Relaxed structures: Ca2Pd2Cu4P5

One point defect at a time was put into Ca2Pd2Cu4P5: Ca vacancy; Pd vacancy. The perfect cell has 26 atoms. Its lattice was held, and the atoms relaxed.

Ca2Pd2Cu4P5 (I4/mmm), relaxed in r2SCAN:
{"group": "I4/mmm", "cell": {"a": 4.043, "c": 24.615}, "sites": [["Ca", "4e", 0, 0, 0.148], ["Cu", "8g", 0, 0.5, 0.0526], ["P", "2a", 0, 0, 0], ["P", "4e", 0, 0, 0.3057], ["P", "4e", 0, 0, 0.3955], ["Pd", "4d", 0, 0.5, 0.25]]}

Ca2Pd2Cu4P5 (I4/mmm), relaxed in PBEsol:
{"group": "I4/mmm", "cell": {"a": 4.009, "c": 24.435}, "sites": [["Ca", "4e", 0, 0, 0.1479], ["Cu", "8g", 0, 0.5, 0.0528], ["P", "2a", 0, 0, 0], ["P", "4e", 0, 0, 0.3054], ["P", "4e", 0, 0, 0.3958], ["Pd", "4d", 0, 0.5, 0.25]]}

Ca2Pd2Cu4P5 (I4/mmm), relaxed in r2SCAN+SOC:
{"group": "I4/mmm", "cell": {"a": 4.043, "c": 24.614}, "sites": [["Ca", "4e", 0, 0, 0.148], ["Cu", "8g", 0, 0.5, 0.0526], ["P", "2a", 0, 0, 0], ["P", "4e", 0, 0, 0.3057], ["P", "4e", 0, 0, 0.3955], ["Pd", "4d", 0, 0.5, 0.25]]}

A neutral Ca vacancy in Ca2Pd2Cu4P5 (I4/mmm), 26-atom cell, relaxed in r2SCAN:
25
Lattice="-4.0426 4.0426 0 -4.0426 -4.0426 0 -2.0213 -2.0213 12.3074" pbc="T T T"
P -4.043 0 0.115
Cu -4.042 -2.154 1.37
Cu -6.196 0.001 1.37
Cu -1.889 -0.001 1.37
Cu -4.044 2.154 1.37
P -6.064 -2.021 2.569
P -2.021 -2.021 2.571
Ca -4.043 0 3.577
P -6.064 -2.021 4.729
P -2.021 -2.021 4.729
Pd -4.041 -2.011 6.103
Pd -6.054 0.001 6.103
Pd -2.031 -0.001 6.103
Pd -4.044 2.011 6.103
P -4.043 -4.043 7.493
P -4.043 0 7.495
Ca -6.064 -2.021 8.633
Ca -2.021 -2.021 8.686
P -4.043 -4.043 9.728
P -4.043 0 9.729
Cu -6.064 -3.982 11.046
Cu -8.025 -2.021 11.046
Cu -4.103 -2.021 11.046
Cu -6.064 -0.06 11.046
P -2.021 -2.021 12.228

A neutral Ca vacancy in Ca2Pd2Cu4P5 (I4/mmm), 26-atom cell, relaxed in PBEsol:
25
Lattice="-4.0091 4.0091 0 -4.0091 -4.0091 0 -2.0045 -2.0045 12.2173" pbc="T T T"
P -4.009 0 0.126
Cu -4.008 -2.127 1.355
Cu -6.136 0.001 1.355
Cu -1.882 -0.001 1.355
Cu -4.01 2.127 1.355
P -6.014 -2.005 2.54
P -2.005 -2.005 2.542
Ca -4.009 0 3.552
P -6.014 -2.005 4.706
P -2.005 -2.005 4.706
Pd -4.008 -1.995 6.063
Pd -6.004 0.001 6.063
Pd -2.014 -0.001 6.063
Pd -4.01 1.995 6.063
P -4.009 -4.009 7.429
P -4.009 0 7.436
Ca -6.014 -2.005 8.574
Ca -2.005 -2.005 8.625
P -4.009 -4.009 9.668
P -4.009 0 9.672
Cu -6.013 -3.949 10.957
Cu -7.958 -2.004 10.957
Cu -4.069 -2.005 10.957
Cu -6.014 -0.06 10.957
P -2.005 -2.005 12.137

A neutral Ca vacancy in Ca2Pd2Cu4P5 (I4/mmm), 26-atom cell, relaxed in r2SCAN+SOC:
25
Lattice="-4.0427 4.0427 0 -4.0427 -4.0427 0 -2.0213 -2.0213 12.3072" pbc="T T T"
P -4.043 0 0.115
Cu -4.042 -2.154 1.37
Cu -6.196 0.001 1.37
Cu -1.889 -0.001 1.37
Cu -4.043 2.154 1.37
P -6.064 -2.021 2.569
P -2.021 -2.021 2.57
Ca -4.043 0 3.577
P -6.064 -2.021 4.729
P -2.021 -2.021 4.729
Pd -4.041 -2.012 6.103
Pd -6.054 0.001 6.103
Pd -2.031 -0.001 6.103
Pd -4.044 2.012 6.103
P -4.043 -4.043 7.493
P -4.043 0 7.495
Ca -6.064 -2.021 8.633
Ca -2.021 -2.021 8.686
P -4.043 -4.043 9.728
P -4.043 0 9.729
Cu -6.064 -3.982 11.045
Cu -8.025 -2.021 11.045
Cu -4.103 -2.022 11.045
Cu -6.064 -0.061 11.045
P -2.021 -2.021 12.228

A neutral Pd vacancy in Ca2Pd2Cu4P5 (I4/mmm), 26-atom cell, relaxed in r2SCAN:
{"group": "C222", "cell": {"a": 5.717, "b": 24.615, "c": 5.717}, "sites": [["Ca", "8l", 0.2471, 0.4004, 0.753], ["Cu", "4g", 0, 0.1966, 0], ["Cu", "4g", 0, 0.3026, 0], ["Cu", "4h", 0, 0.1972, 0.5], ["Cu", "4h", 0, 0.3031, 0.5], ["P", "4k", 0.25, 0.25, 0.7509], ["P", "8l", 0.2436, 0.4452, 0.2437], ["P", "8l", 0.2471, 0.1448, 0.2531], ["Pd", "2a", 0, 0, 0], ["Pd", "2c", 0, 0.5, 0.5], ["Pd", "2d", 0, 0, 0.5]]}

A neutral Pd vacancy in Ca2Pd2Cu4P5 (I4/mmm), 26-atom cell, relaxed in PBEsol:
{"group": "C222", "cell": {"a": 5.67, "b": 24.435, "c": 5.67}, "sites": [["Ca", "8l", 0.2481, 0.4001, 0.7519], ["Cu", "4g", 0, 0.1965, 0], ["Cu", "4g", 0, 0.3029, 0], ["Cu", "4h", 0, 0.1971, 0.5], ["Cu", "4h", 0, 0.3034, 0.5], ["P", "4k", 0.25, 0.25, 0.7508], ["P", "8l", 0.2411, 0.4459, 0.2412], ["P", "8l", 0.2477, 0.145, 0.2525], ["Pd", "2a", 0, 0, 0], ["Pd", "2c", 0, 0.5, 0.5], ["Pd", "2d", 0, 0, 0.5]]}

A neutral Pd vacancy in Ca2Pd2Cu4P5 (I4/mmm), 26-atom cell, relaxed in r2SCAN+SOC:
{"group": "C222", "cell": {"a": 5.717, "b": 24.614, "c": 5.717}, "sites": [["Ca", "8l", 0.2471, 0.4004, 0.7529], ["Cu", "4g", 0, 0.1966, 0], ["Cu", "4g", 0, 0.3026, 0], ["Cu", "4h", 0, 0.1972, 0.5], ["Cu", "4h", 0, 0.3031, 0.5], ["P", "4k", 0.25, 0.25, 0.7509], ["P", "8l", 0.2435, 0.4452, 0.2436], ["P", "8l", 0.2471, 0.1449, 0.253], ["Pd", "2a", 0, 0, 0], ["Pd", "2c", 0, 0.5, 0.5], ["Pd", "2d", 0, 0, 0.5]]}
